Relaxed structures from a DFT study of CH2OH adsorbed on Si/Ti-terminated C54-TiSi2(131) (axes a < b < c)

They can include metastable forms and reference structures, such as a clean host or a free molecule. Learned potentials proposed many of the starting structures, and made any amorphous part.

A slab (CH3OSi48Ti24), relaxed in rev-vdW-DF2 with the first 36 atoms held:
77
Lattice="11.2998 0 0 -0.3276 9.7828 0 0 0 22.5" pbc="T T F"
Ti 2.534 0.134 6.02
Si -0.004 1.211 6
Si 8.731 2.317 6.04
Ti 6.192 3.394 6.02
Si 3.653 4.472 6
Si 1.088 5.578 6.04
Ti 9.849 6.655 6.02
Si 7.311 7.733 6
Si 4.746 8.839 6.04
Si 6.667 0.95 6.576
Si 4.103 2.057 6.615
Ti 1.564 3.134 6.596
Si 10.325 4.211 6.576
Si 7.76 5.317 6.615
Ti 5.221 6.395 6.596
Si 2.682 7.472 6.576
Si 0.117 8.578 6.615
Ti 8.879 9.656 6.596
Si 4.083 0.167 8.302
Si 1.518 1.274 8.342
Ti 10.279 2.351 8.322
Si 7.74 3.428 8.302
Si 5.175 4.535 8.342
Ti 2.636 5.612 8.322
Si 0.098 6.689 8.302
Si 8.832 7.796 8.342
Ti 6.294 8.873 8.322
Si 8.189 1.013 8.918
Ti 5.651 2.09 8.898
Si 3.112 3.168 8.878
Si 0.547 4.274 8.918
Ti 9.308 5.351 8.898
Si 6.769 6.428 8.878
Si 4.204 7.535 8.918
Ti 1.666 8.612 8.898
Si 10.427 9.69 8.878
Si 0.515 2.379 10.622
Si 4.171 5.649 10.62
Ti 10.371 7.838 10.642
Si 7.832 8.921 10.619
Si 5.606 0.259 10.687
Ti 3.044 1.33 10.681
Si 9.246 3.521 10.678
Ti 6.698 4.589 10.678
Si 1.623 6.777 10.672
Si 7.219 2.148 11.188
Ti 2.082 4.302 11.222
Si 10.882 5.413 11.164
Ti 5.745 7.565 11.205
Si 3.251 8.666 11.179
Ti 9.726 1.046 11.288
Si 4.604 3.261 11.279
Si 8.268 6.527 11.251
Si 0.632 9.763 11.317
Ti 7.165 0.281 12.912
Si 4.689 1.278 12.911
Ti 10.783 3.596 12.864
Si 8.316 4.567 12.916
Ti 3.155 6.803 12.883
Si 0.677 7.812 12.901
Si 9.348 8.913 12.904
Si 1.978 2.463 12.986
Si 5.636 5.734 12.957
Ti 6.191 3.272 13.449
Ti 9.875 6.512 13.427
Si -0.038 1.16 13.543
Si 8.676 2.202 13.537
Si 3.62 4.306 13.492
Si 1.113 5.386 13.541
Si 7.276 7.562 13.47
Si 4.761 8.642 13.512
Ti 2.255 9.768 13.499
O 1.704 0.09 15.432
C 0.329 0.655 15.397
H 10.599 9.682 15.776
H 1.42 9.107 16.032
H 0.334 1.537 16.054

A slab (CH3OSi48Ti24), relaxed in rev-vdW-DF2 with the first 36 atoms held:
77
Lattice="11.2998 0 0 -0.3276 9.7828 0 0 0 22.5" pbc="T T F"
Ti 2.534 0.134 6.02
Si -0.004 1.211 6
Si 8.731 2.317 6.04
Ti 6.192 3.394 6.02
Si 3.653 4.472 6
Si 1.088 5.578 6.04
Ti 9.849 6.655 6.02
Si 7.311 7.733 6
Si 4.746 8.839 6.04
Si 6.667 0.95 6.576
Si 4.103 2.057 6.615
Ti 1.564 3.134 6.596
Si 10.325 4.211 6.576
Si 7.76 5.317 6.615
Ti 5.221 6.395 6.596
Si 2.682 7.472 6.576
Si 0.117 8.578 6.615
Ti 8.879 9.656 6.596
Si 4.083 0.167 8.302
Si 1.518 1.274 8.342
Ti 10.279 2.351 8.322
Si 7.74 3.428 8.302
Si 5.175 4.535 8.342
Ti 2.636 5.612 8.322
Si 0.098 6.689 8.302
Si 8.832 7.796 8.342
Ti 6.294 8.873 8.322
Si 8.189 1.013 8.918
Ti 5.651 2.09 8.898
Si 3.112 3.168 8.878
Si 0.547 4.274 8.918
Ti 9.308 5.351 8.898
Si 6.769 6.428 8.878
Si 4.204 7.535 8.918
Ti 1.666 8.612 8.898
Si 10.427 9.69 8.878
Si 0.514 2.388 10.62
Ti 6.714 4.577 10.642
Si 4.174 5.66 10.618
Si 7.829 8.901 10.622
Si 5.588 0.26 10.678
Ti 3.04 1.327 10.678
Si 9.265 3.516 10.672
Si 1.621 6.781 10.687
Ti 10.358 7.852 10.681
Ti 9.724 1.041 11.222
Si 7.225 2.152 11.164
Ti 2.087 4.304 11.205
Si 10.893 5.405 11.178
Si 3.234 8.67 11.189
Si 0.947 0 11.279
Si 4.61 3.266 11.251
Si 8.274 6.503 11.317
Ti 5.74 7.567 11.289
Ti 7.125 0.335 12.865
Si 4.658 1.306 12.916
Ti 10.797 3.542 12.883
Si 8.319 4.551 12.901
Si 5.688 5.65 12.902
Ti 3.179 6.802 12.912
Si 0.704 7.801 12.911
Si 1.979 2.473 12.957
Si 9.291 8.985 12.986
Ti 2.534 0.011 13.449
Ti 6.218 3.251 13.427
Si 11.262 1.045 13.492
Si 8.756 2.125 13.541
Si 3.618 4.301 13.472
Si 1.103 5.382 13.512
Ti 9.897 6.507 13.499
Si 7.275 7.681 13.543
Si 4.69 8.724 13.537
O 9.018 6.612 15.431
C 7.638 7.165 15.395
H 6.941 6.399 15.764
H 9.069 5.85 16.036
H 7.632 8.039 16.064

A slab (CH3OSi48Ti24), relaxed in rev-vdW-DF2 with the first 36 atoms held:
77
Lattice="11.2998 0 0 -0.3276 9.7828 0 0 0 22.5" pbc="T T F"
Ti 2.534 0.134 6.02
Si -0.004 1.211 6
Si 8.731 2.317 6.04
Ti 6.192 3.394 6.02
Si 3.653 4.472 6
Si 1.088 5.578 6.04
Ti 9.849 6.655 6.02
Si 7.311 7.733 6
Si 4.746 8.839 6.04
Si 6.667 0.95 6.576
Si 4.103 2.057 6.615
Ti 1.564 3.134 6.596
Si 10.325 4.211 6.576
Si 7.76 5.317 6.615
Ti 5.221 6.395 6.596
Si 2.682 7.472 6.576
Si 0.117 8.578 6.615
Ti 8.879 9.656 6.596
Si 4.083 0.167 8.302
Si 1.518 1.274 8.342
Ti 10.279 2.351 8.322
Si 7.74 3.428 8.302
Si 5.175 4.535 8.342
Ti 2.636 5.612 8.322
Si 0.098 6.689 8.302
Si 8.832 7.796 8.342
Ti 6.294 8.873 8.322
Si 8.189 1.013 8.918
Ti 5.651 2.09 8.898
Si 3.112 3.168 8.878
Si 0.547 4.274 8.918
Ti 9.308 5.351 8.898
Si 6.769 6.428 8.878
Si 4.204 7.535 8.918
Ti 1.666 8.612 8.898
Si 10.427 9.69 8.878
Si 0.512 2.382 10.616
Si 4.173 5.661 10.629
Si 7.836 8.905 10.619
Si 5.596 0.255 10.671
Ti 3.044 1.327 10.666
Si 9.258 3.519 10.687
Ti 6.704 4.593 10.69
Si 1.622 6.78 10.68
Ti 10.371 7.846 10.67
Ti 9.722 1.031 11.246
Si 7.185 2.152 11.19
Ti 2.084 4.304 11.207
Si 10.888 5.405 11.177
Ti 5.748 7.573 11.226
Si 3.24 8.671 11.178
Si 0.948 0.005 11.295
Si 4.599 3.269 11.271
Si 8.275 6.525 11.271
Ti 7.154 0.255 12.862
Si 4.666 1.299 12.873
Ti 10.815 3.549 12.882
Ti 3.157 6.818 12.899
Si 0.703 7.803 12.907
Si 1.991 2.467 12.955
Si 8.317 4.558 12.955
Si 5.622 5.742 12.976
Si 9.339 8.949 12.955
Ti 2.56 0.004 13.442
Si 8.77 2.16 13.392
Ti 9.884 6.503 13.444
Si 0.02 1.06 13.515
Ti 6.171 3.288 13.498
Si 3.612 4.324 13.478
Si 1.109 5.383 13.523
Si 7.323 7.551 13.483
Si 4.749 8.674 13.521
H 7.318 0.45 14.947
C 7.866 1.439 14.997
O 6.872 2.481 15.37
H 8.57 1.313 15.834
H 6.234 2.112 16.011

A slab (CH3OSi48Ti24), relaxed in rev-vdW-DF2 with the first 36 atoms held:
77
Lattice="11.2998 0 0 -0.3276 9.7828 0 0 0 22.5" pbc="T T F"
Ti 2.534 0.134 6.02
Si -0.004 1.211 6
Si 8.731 2.317 6.04
Ti 6.192 3.394 6.02
Si 3.653 4.472 6
Si 1.088 5.578 6.04
Ti 9.849 6.655 6.02
Si 7.311 7.733 6
Si 4.746 8.839 6.04
Si 6.667 0.95 6.576
Si 4.103 2.057 6.615
Ti 1.564 3.134 6.596
Si 10.325 4.211 6.576
Si 7.76 5.317 6.615
Ti 5.221 6.395 6.596
Si 2.682 7.472 6.576
Si 0.117 8.578 6.615
Ti 8.879 9.656 6.596
Si 4.083 0.167 8.302
Si 1.518 1.274 8.342
Ti 10.279 2.351 8.322
Si 7.74 3.428 8.302
Si 5.175 4.535 8.342
Ti 2.636 5.612 8.322
Si 0.098 6.689 8.302
Si 8.832 7.796 8.342
Ti 6.294 8.873 8.322
Si 8.189 1.013 8.918
Ti 5.651 2.09 8.898
Si 3.112 3.168 8.878
Si 0.547 4.274 8.918
Ti 9.308 5.351 8.898
Si 6.769 6.428 8.878
Si 4.204 7.535 8.918
Ti 1.666 8.612 8.898
Si 10.427 9.69 8.878
Si 0.517 2.385 10.624
Si 4.174 5.645 10.615
Si 7.83 8.921 10.628
Si 5.607 0.259 10.68
Ti 3.054 1.327 10.676
Si 9.257 3.518 10.678
Ti 6.702 4.588 10.667
Si 1.619 6.78 10.686
Ti 10.361 7.856 10.694
Ti 9.732 1.047 11.224
Si 7.227 2.149 11.177
Ti 2.087 4.289 11.227
Si 10.847 5.415 11.186
Ti 5.741 7.567 11.202
Si 3.246 8.668 11.175
Si 0.958 0.003 11.279
Si 4.609 3.266 11.293
Si 8.257 6.529 11.265
Ti 7.143 0.295 12.897
Si 4.69 1.282 12.906
Ti 10.806 3.537 12.878
Si 8.323 4.562 12.874
Ti 3.176 6.815 12.88
Si 2.015 2.439 12.96
Si 5.653 5.733 12.959
Si 0.678 7.812 12.968
Si 9.281 8.999 12.978
Ti 6.219 3.267 13.444
Si 1.163 5.401 13.372
Ti 2.241 9.769 13.442
Si 0.005 1.043 13.49
Si 8.736 2.147 13.512
Si 3.678 4.322 13.505
Ti 9.826 6.546 13.496
Si 7.265 7.586 13.469
Si 4.769 8.646 13.524
H 10.871 3.818 14.965
C 0.236 4.73 14.988
O 10.607 5.825 15.397
H 0.922 4.523 15.823
H -0.165 6.518 15.842
